Relaxed structures: amorphous Sb16Ge14Te63Se7

A learned potential made each cell by melting and quenching, and DFT then relaxed it at 0 K.

A cell of the glass, with its volume free (14 Ge, 16 Sb, 7 Se and 63 Te atoms), relaxed in r2SCAN+rVV10:
100
Lattice="15.0018 0 0 0 15.0018 0 0 0 15.0018" pbc="T T T"
Te 13.978 5.529 0.155
Te 6.706 5.481 0.397
Te 12.563 9.533 0.646
Te 14.988 11.928 0.614
Te 4.457 2.251 0.728
Te 11.82 14.761 0.684
Sb 11.353 2.673 0.87
Te 4.301 10.073 0.904
Te 8.614 2.16 1.399
Ge 9.344 14.59 1.497
Te 0.213 1.969 1.648
Te 14.472 7.741 1.645
Te 10.422 5.664 1.884
Te 6.871 10.16 2.087
Sb 2.51 0.384 2.367
Te 2.909 5.973 2.523
Te 10.606 9.865 2.812
Ge 4.291 3.765 2.887
Sb 7.634 6.423 2.932
Te 2.607 9.505 3.013
Ge 0.88 11.543 3.051
Ge 12.491 11.886 3.123
Te 5.413 13.846 3.408
Sb 13.515 0.405 3.468
Se 11.829 2.563 3.459
Te 8.78 13.634 3.883
Sb 14.204 3.983 4.069
Te 6.561 4.053 4.139
Te 11.536 7.489 4.146
Se 14.163 10.429 4.277
Te 1.14 13.723 4.462
Ge 6.3 9.881 4.608
Te 3.031 2.218 4.653
Te 5.381 7.445 5.021
Te 11.343 13.411 5.163
Te 4.637 11.697 5.548
Te 5.126 0.434 5.729
Te 1.679 5.127 5.697
Te 0.926 7.788 5.713
Te 8.749 1.978 5.809
Se 12.53 5.255 5.791
Te 8.575 9.882 5.837
Te 14.325 1.833 5.897
Se 9.136 6.002 6.059
Te 11.917 8.909 6.73
Ge 13.695 7.07 6.839
Te 6.939 13.234 7.062
Sb 7.338 7.553 7.211
Ge 8.627 4.064 7.329
Ge 4.637 4.287 7.277
Sb 13.779 12.604 7.255
Sb 10.784 0.963 7.52
Te 1.274 11.133 7.833
Te 4.606 9.81 7.863
Te 2.657 13.487 8.343
Ge 1.246 5.019 8.422
Te 4.026 1.919 8.555
Se 6.725 4.789 8.585
Te 14.635 14.833 8.812
Te 9.019 14.143 8.891
Se 14.303 6.296 9.013
Te 3.516 6.081 9.108
Te 11.963 11.419 9.106
Te 10.341 3.329 9.187
Sb 5.22 12.18 9.33
Te 0.894 2.847 9.988
Te 9.419 7.142 9.981
Ge 7.901 1.6 10.148
Te 14.932 9.849 10.117
Te 12.428 0.361 10.532
Te 7.676 10.799 10.575
Ge 11.827 5.746 10.935
Sb 3.838 3.242 11.181
Sb 2.484 8.806 11.155
Ge 12.633 12.835 11.189
Sb 10.447 9.469 11.535
Te 6.041 14.617 11.472
Te 13.952 3.626 11.844
Te 0.134 12.435 11.823
Te 5.356 7.386 11.943
Te 3.661 11.287 11.912
Te 3.439 0.514 12.105
Te 6.632 3.523 12.053
Te 12.943 8.124 12.153
Te 9.575 1.081 12.33
Ge 8.791 13.318 12.279
Sb 8.223 6.278 12.507
Te 0.669 5.981 12.801
Sb 6.134 9.977 12.762
Se 10.617 4.922 13.042
Te 0.205 0.019 13.226
Te 11.116 12.092 13.164
Sb 7.099 1.165 13.79
Te 1.558 8.583 13.864
Te 9.099 8.685 13.969
Te 2.773 4.172 14.102
Ge 11.368 6.894 14.495
Te 2.091 13.645 14.762
Sb 4.113 6.706 14.877
Te 7.761 13.241 14.885

A cell of the glass, with its volume free (14 Ge, 16 Sb, 7 Se and 63 Te atoms), relaxed in r2SCAN+rVV10:
100
Lattice="15.2184 0 0 0 15.2184 0 0 0 15.2184" pbc="T T T"
Te 11.964 4.977 0.024
Sb 10.684 13.219 0.243
Sb 6.4 2.824 0.557
Te 13.656 7.947 0.65
Te 3.539 2.735 0.67
Ge 10.05 3.066 0.711
Te 6.946 0.065 1
Ge 13.642 3.301 1.121
Te 14.241 10.635 1.192
Te 3.063 10.899 1.171
Te 4.475 6.601 1.406
Ge 0.555 6.711 1.604
Te 6.98 9.773 1.638
Sb 3.093 0.15 1.667
Se 0.661 0.784 2.279
Te 11.86 1.76 2.252
Te 12.627 13.585 2.3
Sb 7.825 7.108 2.42
Se 10.348 7.419 2.462
Ge 3.486 8.724 2.549
Te 0.066 4.441 2.808
Te 8.426 11.651 3.013
Te 6.774 3.618 3.306
Te 1.462 11.854 3.314
Sb 12.45 10.937 3.35
Se 1.445 7.921 3.495
Sb 6.629 0.296 3.819
Sb 3.921 4.177 3.815
Te 5.729 12.644 3.963
Se 9.159 14.838 4.159
Te 5.291 9.207 4.389
Te 11.208 4.516 4.589
Sb 1.197 0.146 4.779
Te 13.311 7.998 4.792
Sb 10.535 7.224 5.115
Ge 3.353 12.149 5.234
Te 3.611 1.648 5.292
Te 14.001 12.035 5.459
Te 9.943 10.591 5.793
Te 1.651 5.385 6.018
Te 7.613 5.949 5.999
Te 4.642 5.756 6.053
Te 14.666 1.816 6.229
Te 3.506 9.835 6.446
Ge 8.886 14.995 6.525
Se 8.316 2.102 6.667
Ge 14.031 9.77 6.886
Se 2.904 13.797 6.956
Te 12.022 4.158 7.206
Sb 7.454 10.078 7.224
Sb 13.999 6.278 7.26
Te 6.705 13.801 7.275
Sb 1.651 3.034 7.544
Te 11.121 14.268 7.602
Te 11.557 10.061 8.12
Te 11.382 7.166 8.29
Te 7.751 7.479 8.286
Se 5.223 3.147 8.803
Ge 7.399 2.167 8.864
Te 1.063 8.36 8.934
Te 14.869 12.198 8.997
Ge 2.162 12.927 9.049
Te 14.946 4.313 9.473
Te 8.079 11.277 9.67
Te 4.084 11.298 9.78
Te 7.082 14.96 9.837
Te 9.307 3.611 9.891
Te 2.288 0.098 10.167
Sb 10.639 15.183 10.25
Te 13.255 1.233 10.399
Te 3.101 7.151 10.423
Ge 0.02 10.144 10.576
Ge 5.051 3.513 11.172
Ge 1.451 5.29 11.198
Te 8.986 9.03 11.19
Te 13.023 6.85 11.27
Te 11.44 12.689 11.354
Te 12.873 9.549 11.586
Te 6.12 5.769 11.699
Te 0.068 15.027 11.754
Te 2.64 3.145 12.046
Ge 3.534 11.284 12.294
Te 6.406 1.68 12.484
Sb 8.364 3.906 12.549
Sb 12.645 3.199 12.766
Te 1.094 10.642 12.879
Te 15.017 6.038 13.138
Te 7.854 12.807 13.231
Te 4.198 13.72 13.245
Te 9.778 6.725 13.43
Te 10.383 1.652 13.552
Te 5.094 9.74 13.645
Te 12.778 13.614 13.565
Sb 8.418 10.119 13.751
Te 14.704 2.008 14.33
Te 1.841 14.068 14.666
Te 2.296 6.712 14.811
Te 7.387 6.553 14.861
Ge 5.768 12.141 14.96
Te 10.951 10.437 15.101

A cell of the glass, with its volume free (14 Ge, 16 Sb, 7 Se and 63 Te atoms), relaxed in r2SCAN+rVV10:
100
Lattice="15.1161 0 0 0 15.1161 0 0 0 15.1161" pbc="T T T"
Ge 7.218 5.368 0.088
Te 0.47 1.521 0.218
Sb 12.835 14.885 0.542
Sb 0.137 10.941 0.632
Te 10.537 13.009 0.569
Te 0.543 6.739 0.882
Te 12.06 8.984 0.878
Te 1.958 13.126 0.896
Se 6.354 13.443 1.392
Te 11.811 4.592 1.541
Te 7.637 10.008 1.521
Te 3.739 1.014 1.848
Te 8.248 1.768 2.35
Sb 13.275 6.862 2.37
Te 1.331 9.037 2.364
Te 3.295 5.133 2.525
Ge 6.114 0.35 2.704
Te 7.825 5.44 2.709
Te 13.925 12.397 2.829
Ge 12.103 10.484 3.016
Sb 9.701 14.443 3.204
Ge 7.651 8.138 3.276
Te 0.18 2.675 3.445
Te 12.016 0.778 3.49
Ge 2.806 2.785 3.54
Te 3.858 11.714 3.476
Ge 6.568 12.001 3.473
Ge 5.426 5.502 3.89
Se 10.176 11.534 3.912
Te 5.341 8.013 4.519
Te 9.619 7.765 4.919
Te 13.128 9.103 5.028
Te 5.969 14.626 5.184
Sb 15.064 11.407 5.396
Te 1.432 14.235 5.376
Ge 14.989 4.054 5.652
Te 1.16 6.317 5.806
Ge 5.455 4.255 6.007
Te 12.463 4.635 6.033
Te 3.48 2.555 6.055
Te 3.635 10.807 6.052
Te 8.567 14.901 6.173
Te 7.845 3.202 6.257
Sb 10.591 10.221 6.273
Sb 14.023 0.109 6.703
Te 8.133 12.108 6.812
Te 12.858 12.477 6.79
Sb 13.98 7.047 7.307
Te 3.123 13.195 7.393
Te 7.014 9.288 7.741
Te 0.255 2.658 7.844
Te 5.108 6.179 7.772
Ge 8.599 6.998 7.87
Te 11.386 1.115 8.083
Se 10.878 7.994 8.109
Te 0.314 9.558 8.328
Ge 12.859 3.412 8.636
Te 7.897 3.168 9.003
Te 14.831 13.791 9.097
Te 3.586 4.48 9.337
Te 2.801 8.791 9.297
Te 9.872 12.255 9.299
Te 6.966 0.5 9.499
Te 5.625 12.757 9.619
Te 3.04 0.944 9.693
Te 14.503 5.851 9.918
Ge 1.976 6.439 10.155
Sb 7.554 10.566 10.194
Te 10.172 4.971 10.478
Sb 12.273 14.854 10.471
Te 13.336 10.117 10.588
Te 7.933 6.674 10.715
Sb 11.883 7.558 10.664
Ge 0.79 0.339 10.901
Ge 5.126 1.333 11.234
Te 13.887 2.018 11.243
Se 5.613 8.852 11.269
Te 2.076 12.007 11.601
Te 9.557 8.899 11.888
Te 11.115 11.4 11.866
Te 5.415 3.851 12.043
Te 9.889 0.676 12.253
Sb 5.095 12.35 12.419
Se 2.289 6.472 12.533
Te 2.147 3.994 13.1
Se 7.779 12.045 13.159
Te 13.641 13.284 13.231
Te 12.854 7.008 13.408
Te 2.133 9.851 13.363
Sb 1.161 14.243 13.384
Te 4.896 15.026 13.413
Sb 6.437 8.886 13.824
Sb 10.89 5.11 13.955
Te 7.059 2.957 14.309
Sb 8.367 14.272 14.346
Te 11.219 1.789 14.408
Te 14.699 4.003 14.372
Se 9.001 6.83 14.603
Te 5.035 6.646 14.797
Te 4.317 10.374 15.012

A cell of the glass, with its volume free (14 Ge, 16 Sb, 7 Se and 63 Te atoms), relaxed in r2SCAN+rVV10:
100
Lattice="15.0873 0 0 0 15.0873 0 0 0 15.0873" pbc="T T T"
Te 1.672 9.657 0.371
Te 8.855 2.042 0.498
Te 8.004 14.456 0.676
Ge 8.974 10.816 0.824
Ge 3.533 11.642 0.758
Sb 12.724 5.123 0.865
Sb 14.329 0.732 1.117
Te 2.103 14 1.125
Te 6.556 11.514 1.347
Te 9.099 8.309 1.514
Ge 4.563 14.995 1.52
Te 1.285 5.532 1.561
Te 12.865 7.954 1.856
Te 10.903 12.202 1.875
Te 4.448 2.482 2.031
Te 4.477 7.948 2.051
Se 14.729 11.935 2.621
Te 10.766 4.005 2.929
Ge 6.935 7.762 2.893
Te 11.49 0.355 3.064
Te 7.444 5.225 3.139
Ge 14.849 6.874 3.149
Te 15.031 2.41 3.258
Sb 5.695 13.559 3.632
Te 3.668 11.466 3.724
Se 1.225 8.611 3.89
Sb 1.442 13.261 4.012
Te 7.752 1.089 4.253
Sb 11.077 6.514 4.316
Te 9.385 12.21 4.277
Ge 14.726 10.311 4.353
Sb 12.572 2.501 4.643
Sb 5.273 2.394 4.729
Te 12.262 9.805 4.789
Te 3.669 5.829 5.179
Te 13.643 5.719 5.254
Te 3.839 0.048 5.36
Te 6.999 8.603 5.361
Sb 11.621 13.725 5.366
Sb 7.033 5.812 5.91
Te 14.473 0.214 6.165
Se 0.641 11.391 6.197
Ge 7.845 -0.001 6.637
Te 9.837 5.544 6.739
Sb 3.504 8.278 6.708
Te 7.018 12.584 6.686
Te 1.211 2.797 7.106
Sb 12.984 11.378 7.225
Te 10.344 0.177 7.366
Te 3.644 4.277 7.509
Te 0.861 7.5 7.52
Te 10.051 8.589 7.849
Te 6.528 1.514 8.319
Te 12.763 8.375 8.357
Te 12.903 4.988 8.519
Te 13.881 14.243 8.635
Sb 4.05 0.054 8.748
Te 10.275 11.382 8.716
Te 4.88 6.985 8.835
Sb 0.79 5.012 8.896
Ge 5.568 12.892 8.901
Te 3.852 10.933 9.11
Te 1.609 12.735 9.118
Te 6.851 9.006 9.396
Te 12.579 2.498 9.766
Te 8.596 3.619 9.859
Sb 12.594 10.724 10.411
Te 9.826 6.041 10.573
Te 7.079 12.162 10.903
Te 15.007 2.202 10.987
Te 5.594 4.137 10.975
Te 1.634 8.534 11.25
Te 3.562 0.638 11.532
Te 8.359 14.59 11.472
Te 13.342 6.797 11.594
Te 7.657 7.523 11.634
Te 3.07 5.109 11.938
Se 0.138 10.559 11.895
Sb 1.629 13.628 11.889
Te 12.47 13.261 12.01
Ge 11.511 4.795 12.388
Te 11.614 8.993 12.539
Te 9.033 2.575 12.639
Te 3.775 12.038 12.805
Ge 2.958 9.566 13.2
Se 5.17 8.626 13.309
Te 9.322 11.108 13.332
Ge 14.687 3.275 13.374
Ge 9.996 13.768 13.525
Sb 6.459 3.184 13.672
Te 14.965 5.952 13.984
Ge 14.133 9.799 14.036
Te 5.745 14.847 14.2
Se 3.574 4.969 14.423
Se 10.843 6.007 14.419
Te 12.502 2.293 14.505
Te 13.493 12.435 14.453
Te 1.4 1.854 14.589
Te 7.454 5.756 14.626
Ge 5.081 6.806 14.844

A cell of the glass, with its volume free (14 Ge, 16 Sb, 7 Se and 63 Te atoms), relaxed in r2SCAN+rVV10:
100
Lattice="15.187 0 0 0 15.187 0 0 0 15.187" pbc="T T T"
Te 11.432 0.493 0.076
Te 4.39 9.706 0.082
Te 13.586 4.204 0.364
Te 1.388 7.543 0.641
Se 8.149 2.937 0.777
Sb 7.117 11.544 0.761
Te 2.654 5.114 0.917
Te 6.147 6.375 0.924
Ge 4.539 0.563 1.07
Sb 0.777 2.898 1.087
Te 2.423 14.228 1.18
Ge 13.927 15.078 1.176
Te 10.145 6.216 1.532
Te 9.807 12.421 1.69
Sb 10.558 2.554 1.846
Se 1.007 11.181 1.854
Sb 10.171 9.236 2.004
Se 6.53 14.88 2.079
Te 13.267 12.694 2.296
Te 4.266 2.778 2.424
Ge 3.208 10.46 2.366
Te 13.897 7.763 2.456
Ge 7.859 6.467 2.905
Se 4.485 12.206 3.347
Ge 7.153 1.821 3.441
Te 7.801 8.965 3.736
Te 9.639 0.799 3.828
Sb 0.176 9.741 3.9
Te 12.695 4.341 4.031
Te 2.762 8.496 4.012
Te 11.838 8.467 4.246
Te 0.305 4.335 4.338
Te 13.039 0.973 4.78
Ge 13.457 13.527 4.767
Ge 3.872 2.091 4.928
Te 8.302 4.751 4.853
Se 7.676 12.275 5.138
Te 2.016 0.305 5.277
Sb 5.394 11.062 5.523
Ge 0.108 2.029 5.66
Te 3.302 4.467 5.736
Te 11.317 12.252 5.676
Te 6.081 1.141 5.89
Te 0.247 12.536 6.173
Te 0.582 7.082 6.533
Te 12.029 5.101 6.646
Te 9.51 8.713 6.609
Ge 8.098 6.467 6.837
Te 5.581 7.15 7.048
Te 10.505 14.52 7.077
Te 4.448 13.162 7.249
Ge 5.555 4.434 7.338
Sb 13.684 10.519 7.318
Sb 7.737 13.671 7.374
Te 9.115 2.541 7.741
Ge 14.389 5.224 7.862
Te 0.209 2.765 8.197
Te 0.951 9.217 8.279
Te 11.755 2.561 8.617
Te 11.484 8.203 8.567
Sb 6.888 9.912 8.605
Sb 13.448 14.405 8.82
Te 8.472 4.991 8.983
Te 8.979 11.774 9.098
Ge 3.927 12.489 9.719
Te 4.236 4.059 9.849
Te 2.822 6.384 9.845
Te 13.02 11.796 9.77
Te 13.642 6.036 10.215
Te 0.844 14.801 10.163
Te 1.391 12.097 10.267
Te 7.894 8.007 10.432
Te 11.812 0.556 10.672
Te 5.046 10.387 10.702
Te 7.158 14.674 10.696
Sb 10.303 9.411 10.889
Te 4.4 14.739 10.967
Te 15.032 4.03 11.571
Te 8.679 1.88 12.042
Ge 7.754 12.272 12.02
Te 6.235 4.742 12.06
Sb 2.304 5.662 12.541
Te 10.962 7.143 12.471
Te 10.65 3.836 12.821
Se 9.952 13.316 12.797
Te 5.039 7.029 12.928
Te 0.913 8.123 13.127
Sb 12.978 2.27 13.429
Te 2.646 10.631 13.433
Te 1.732 2.146 13.628
Sb 1.775 14.465 13.596
Te 14.198 14.048 13.853
Te 5.292 1.651 14.011
Te 12.856 10.828 14.001
Se 6.335 13.178 14.08
Te 8.538 9.706 14.251
Ge 10.359 11.634 14.384
Sb 7.776 0.403 14.565
Sb 8.376 5.226 14.604
Te 12.354 8.213 14.735
